Relaxed structures: Pbcn AlTaO4(001) on Pnma GeSe(100)

1 cell of AlTaO4(001) on 3 of GeSe(100), with [100] along [001]; the film is strained by +2.4% and +0.9% in the plane and −1.3% along its normal. The learned potential PET-MAD placed the film on the substrate, for up to three pairs of terminations. DFT then relaxed up to 6 Å on each side of the interface, with the rest of the substrate held and the rest of the film rigid, and the same atoms of each slab alone.

The interface (16 Al, 30 Ge, 64 O, 30 Se and 16 Ta atoms), relaxed in r2SCAN+rVV10:
156
Lattice="0 4.5711 0 -11.3563 0 0 0 0 60.48" pbc="T T F"
Ge -8.523 2.819 7.462
Ge -4.737 2.819 7.462
Ge -0.952 2.819 7.462
Se -10.413 4.536 7.673
Se -6.628 4.536 7.673
Se -2.842 4.536 7.673
Se -8.519 2.262 9.934
Se -4.734 2.262 9.934
Se -0.948 2.262 9.934
Ge -10.412 0.552 10.15
Ge -6.627 0.552 10.15
Ge -2.841 0.552 10.15
Ge -8.517 4.04 12.978
Ge -4.732 4.04 12.978
Ge -0.946 4.04 12.978
Se -10.41 2.337 13.245
Se -6.625 2.337 13.245
Se -2.839 2.337 13.245
Se -8.517 0.052 15.474
Se -4.732 0.052 15.474
Se -0.946 0.052 15.474
Ge -10.41 1.754 15.742
Ge -6.625 1.754 15.742
Ge -2.839 1.754 15.742
Ge -8.517 2.817 18.43
Ge -4.732 2.817 18.43
Ge -0.946 2.817 18.43
Se -10.41 4.519 18.698
Se -6.625 4.519 18.698
Se -2.839 4.519 18.698
Se -8.517 2.234 20.926
Se -4.732 2.234 20.926
Se -0.946 2.234 20.926
Ge -10.41 0.531 21.194
Ge -6.625 0.531 21.194
Ge -2.839 0.531 21.194
Ge -8.517 4.04 23.882
Ge -4.732 4.04 23.882
Ge -0.946 4.04 23.882
Se -10.41 2.337 24.15
Se -6.625 2.337 24.15
Se -2.839 2.337 24.15
Se -8.517 0.052 26.378
Se -4.732 0.052 26.378
Se -0.946 0.052 26.378
Ge -10.41 1.754 26.646
Ge -6.625 1.754 26.646
Ge -2.839 1.754 26.646
Ge -0.91 2.852 29.448
Ge -8.46 2.857 29.462
Ge -4.702 2.862 29.484
Se -10.367 0.003 29.591
Se -6.583 0.013 29.64
Se -2.804 0.008 29.606
Se -0.9 2.27 31.947
Se -8.483 2.267 31.968
Se -4.678 2.269 31.999
Ge -10.377 0.536 32.053
Ge -6.587 0.539 32.145
Ge -2.776 0.534 32.08
O -0.843 0.321 34.749
O -6.526 1.545 34.745
O -9.316 0.921 34.887
O -3.64 0.928 34.885
Ta -4.951 1.918 35.699
Al -8.011 2.003 35.65
Al -2.325 4.429 35.655
Ta -10.635 4.519 35.711
O -9.418 3.063 36.321
O -3.734 3.365 36.321
O -0.993 3.18 36.459
O -6.672 3.252 36.457
O -5.187 0.839 37.223
O -2.402 0.825 37.216
O -10.867 1.026 37.235
O -8.079 1.038 37.216
Al -9.5 2.097 37.974
Ta -1.216 2.116 38.018
Ta -6.889 4.316 38.017
Al -3.826 4.338 37.974
O -10.893 3.091 38.771
O -8.157 3.148 38.814
O -5.214 3.348 38.773
O -2.477 3.292 38.813
O -3.741 0.859 39.528
O -9.417 1.013 39.531
O -0.941 0.782 39.557
O -6.613 1.09 39.554
Al -8.014 2.077 40.344
Ta -10.665 4.356 40.339
Al -2.336 4.363 40.343
Ta -4.986 2.072 40.351
O -6.641 3.103 41.139
O -0.955 3.342 41.139
O -9.428 3.149 41.158
O -3.739 3.304 41.151
O -5.223 0.812 41.89
O -2.441 0.851 41.878
O -8.105 1.003 41.872
O -10.896 1.051 41.89
Al -9.52 2.074 42.688
Ta -1.191 2.076 42.681
Ta -6.87 4.362 42.694
Al -3.842 4.36 42.687
O -10.9 3.099 43.482
O -8.117 3.133 43.494
O -5.218 3.336 43.484
O -2.426 3.29 43.501
O -0.963 0.818 44.232
O -3.752 0.863 44.216
O -9.418 1.016 44.222
O -6.634 1.054 44.234
Al -8.014 2.077 45.031
Ta -4.986 2.072 45.038
Ta -10.665 4.356 45.025
Al -2.336 4.363 45.029
O -9.428 3.149 45.845
O -6.641 3.103 45.826
O -3.739 3.304 45.838
O -0.955 3.342 45.826
O -5.223 0.812 46.577
O -2.441 0.851 46.565
O -8.105 1.003 46.559
O -10.896 1.051 46.577
Al -9.52 2.074 47.375
Ta -1.191 2.076 47.368
Ta -6.87 4.362 47.381
Al -3.842 4.36 47.374
O -10.918 3.063 48.169
O -8.114 3.139 48.189
O -2.433 3.292 48.19
O -5.237 3.37 48.168
O -0.973 0.805 48.947
O -3.704 0.859 48.91
O -9.379 1.004 48.907
O -6.651 1.062 48.952
Ta -4.966 2.027 49.701
Ta -10.647 4.41 49.697
Al -2.36 4.385 49.748
Al -8.04 2.053 49.751
O -9.459 3.124 50.513
O -6.672 3.115 50.493
O -3.78 3.315 50.514
O -0.994 3.327 50.497
O -10.86 0.907 51.25
O -5.187 0.96 51.253
O -2.446 0.772 51.431
O -8.123 1.096 51.432
Ta -1.228 2.239 52.008
Ta -6.905 4.199 52.006
Al -9.535 2.174 52.085
Al -3.853 4.262 52.087
O -8.219 3.246 52.868
O -2.54 3.194 52.873
O -11.034 2.565 53.009
O -5.355 3.874 53.01

The strained slab of Pbcn AlTaO4(001) alone (16 Al, 64 O and 16 Ta atoms), relaxed in r2SCAN+rVV10:
96
Lattice="0 4.5711 0 -11.3563 0 0 0 0 32" pbc="T T F"
O -0.827 0.262 6.859
O -6.505 1.567 6.859
O -9.317 0.897 6.995
O -3.638 0.93 6.993
Ta -4.948 1.891 7.849
Al -8.002 1.961 7.783
Al -2.325 4.436 7.78
Ta -10.627 4.507 7.849
O -9.413 3.04 8.444
O -3.734 3.356 8.444
O -6.671 3.225 8.614
O -0.993 3.172 8.61
O -2.406 0.816 9.346
O -8.081 1.011 9.349
O -5.189 0.81 9.367
O -10.867 1.016 9.368
Al -9.498 2.079 10.11
Al -3.822 4.317 10.11
Ta -1.216 2.104 10.159
Ta -6.889 4.292 10.164
O -10.89 3.073 10.91
O -5.211 3.327 10.914
O -8.162 3.126 10.955
O -2.48 3.276 10.953
O -3.742 0.841 11.666
O -0.942 0.763 11.696
O -9.419 0.993 11.669
O -6.615 1.072 11.695
Al -8.016 2.058 12.486
Ta -4.988 2.053 12.493
Ta -10.667 4.337 12.48
Al -2.338 4.344 12.484
O -9.43 3.13 13.299
O -6.643 3.084 13.281
O -3.741 3.285 13.292
O -0.958 3.323 13.28
O -5.225 0.793 14.032
O -2.443 0.832 14.02
O -10.899 1.032 14.032
O -8.107 0.984 14.014
Al -9.522 2.055 14.829
Ta -1.194 2.057 14.822
Ta -6.872 4.343 14.836
Al -3.844 4.341 14.829
O -10.902 3.08 15.624
O -8.119 3.114 15.635
O -5.22 3.317 15.625
O -2.429 3.271 15.643
O -3.754 0.844 16.357
O -0.965 0.799 16.374
O -9.42 0.997 16.363
O -6.636 1.035 16.375
Al -8.016 2.058 17.172
Ta -4.988 2.053 17.18
Ta -10.667 4.337 17.167
Al -2.338 4.344 17.171
O -9.43 3.13 17.986
O -6.643 3.084 17.968
O -3.741 3.285 17.979
O -0.958 3.323 17.967
O -5.225 0.793 18.719
O -2.443 0.832 18.706
O -10.899 1.032 18.718
O -8.107 0.984 18.7
Al -9.522 2.055 19.516
Ta -1.194 2.057 19.509
Ta -6.872 4.343 19.523
Al -3.844 4.341 19.516
O -10.92 3.044 20.311
O -8.116 3.12 20.331
O -2.435 3.273 20.331
O -5.239 3.351 20.31
O -9.381 0.985 21.049
O -3.706 0.84 21.051
O -0.975 0.786 21.089
O -6.653 1.043 21.093
Ta -4.968 2.008 21.843
Ta -10.649 4.391 21.839
Al -8.043 2.034 21.892
Al -2.362 4.366 21.89
O -6.674 3.096 22.635
O -0.996 3.308 22.639
O -9.461 3.104 22.654
O -3.782 3.296 22.656
O -10.862 0.888 23.392
O -5.19 0.941 23.395
O -2.448 0.753 23.573
O -8.126 1.077 23.574
Ta -6.907 4.181 24.148
Al -9.537 2.155 24.227
Ta -1.23 2.22 24.15
Al -3.855 4.243 24.229
O -8.222 3.227 25.009
O -2.542 3.175 25.015
O -11.036 2.546 25.151
O -5.357 3.855 25.151
